Relaxed structures from a DFT study of AlMe3 adsorbed on bare α-Al2O3(0001)

They can include metastable forms and reference structures, such as a clean host or a free molecule. Learned potentials proposed many of the starting structures, and made any amorphous part.

A slab (Al57C3H9O84), relaxed in r2SCAN+rVV10 with the first 35 atoms held:
153
Lattice="12.5758 0 0 -6.2879 10.891 0 0 0 28" pbc="T T F"
Al 0.001 0 5
Al 8.085 1.556 5
Al 3.594 3.112 5
Al -0.897 4.668 5
Al 7.187 6.224 5
Al 2.696 7.78 5
Al -1.796 9.335 5
O 11.002 0.59 5.137
O 1.299 1.069 5.137
O 3.871 1.453 5.137
O 6.511 2.146 5.137
O 9.383 2.625 5.137
O -0.621 3.009 5.137
O 2.019 3.702 5.137
O 4.892 4.181 5.137
O 7.464 4.565 5.137
O -2.472 5.258 5.137
O 0.401 5.737 5.137
O 2.972 6.121 5.137
O 5.612 6.814 5.137
O -4.091 7.293 5.137
O -1.519 7.677 5.137
O 1.121 8.369 5.137
O 3.994 8.848 5.137
O 6.565 9.233 5.137
O -3.37 9.925 5.137
O -0.498 10.404 5.137
O 2.074 10.789 5.137
Al 5.391 1.038 6.002
Al 0.899 2.594 6.002
Al 8.984 4.149 6.002
Al 4.492 5.705 6.002
Al 0.001 7.261 6.002
Al -4.49 8.817 6.002
Al 3.594 10.373 6.002
Al 2.685 0.521 6.276
Al 10.784 2.076 6.288
Al 6.294 3.636 6.283
Al 1.795 5.191 6.286
Al -2.698 6.736 6.282
Al 5.391 8.297 6.287
Al 0.907 9.849 6.281
O 4.289 0.055 7.283
O 6.796 0.566 7.291
O 9.604 0.931 7.278
O -0.207 1.619 7.28
O 2.317 2.117 7.293
O 5.096 2.489 7.282
O 7.855 3.152 7.3
O 10.375 3.674 7.275
O 0.617 4.051 7.282
O 3.373 4.742 7.278
O 5.89 5.224 7.277
O 8.687 5.587 7.27
O -1.114 6.298 7.279
O 1.401 6.8 7.283
O 4.202 7.16 7.282
O 6.966 7.841 7.284
O -3.095 8.328 7.266
O -0.286 8.74 7.297
O 2.482 9.401 7.282
O 4.998 9.891 7.282
O -4.775 10.267 7.277
Al 8.124 1.539 8.196
Al 3.589 3.154 8.182
Al -0.908 4.675 8.176
Al 7.185 6.211 8.178
Al 2.701 7.788 8.186
Al -1.824 9.302 8.154
Al 6.284 10.886 8.178
Al 5.401 1.044 8.479
Al 0.884 2.617 8.614
Al 8.978 4.148 8.599
Al 4.492 5.721 8.598
Al 0.013 7.269 8.597
Al -4.515 8.781 8.61
Al 3.614 10.37 8.601
O 1.13 0.957 9.442
O -0.637 3.236 9.436
O 8.307 7.161 9.436
O -3.177 9.809 9.418
O 8.389 0.11 9.476
O 11.196 0.477 9.475
O 3.914 1.628 9.492
O 9.182 2.52 9.486
O 2.221 3.561 9.493
O 4.693 4.093 9.473
O 7.459 4.759 9.482
O -2.306 5.157 9.476
O 0.219 5.654 9.466
O 2.976 6.332 9.487
O 5.788 6.707 9.469
O -1.501 7.925 9.464
O 1.3 8.282 9.491
O 3.828 8.757 9.49
O 6.604 9.477 9.501
O 6.593 1.989 9.558
O -0.699 10.436 9.601
Al 2.676 0.485 10.201
Al 10.842 2.074 10.486
Al 6.271 3.662 10.52
Al 1.779 5.178 10.5
Al -2.721 6.76 10.488
Al 5.436 8.312 10.5
Al 0.946 9.854 10.54
Al -0.886 4.666 10.749
Al 0.056 0.014 10.803
Al 8.143 1.553 10.813
Al 3.555 3.132 10.804
Al 7.191 6.251 10.756
Al 2.716 7.777 10.767
Al -1.829 9.299 10.777
Al 5.478 1.048 11.084
O 4.077 0.046 11.587
O 6.995 0.446 11.617
O 9.661 1.135 11.643
O -0.322 1.562 11.56
O 5.086 2.657 11.579
O 7.697 3.092 11.622
O -2.009 3.563 11.623
O 0.629 4.235 11.571
O 6.063 5.133 11.635
O 8.701 5.813 11.632
O -1.301 6.206 11.606
O 1.575 6.686 11.632
O 4.231 7.375 11.637
O 6.82 7.777 11.568
O -2.98 8.253 11.578
O -0.291 8.921 11.631
O 2.338 9.303 11.648
O 2.413 1.978 11.706
O 3.192 4.65 11.658
O 5.221 9.8 11.658
Al 8.995 4.16 11.791
Al 4.493 5.72 11.82
Al -0.002 7.262 11.811
Al 3.641 10.369 11.824
O -4.651 10.469 11.757
Al 0.784 2.681 12.324
Al -4.503 8.682 12.348
Al 2.817 0.581 12.778
C 0.731 2.6 14.273
C -4.529 8.65 14.299
C 3.416 0.668 14.604
H -0.165 3.163 14.561
H 7.757 7.632 14.585
H 0.601 1.6 14.698
H -5.273 9.319 14.743
H 3.838 1.663 14.778
H 1.575 3.065 14.787
H -3.577 8.851 14.794
H -2.07 10.833 14.759
H 2.65 0.495 15.357
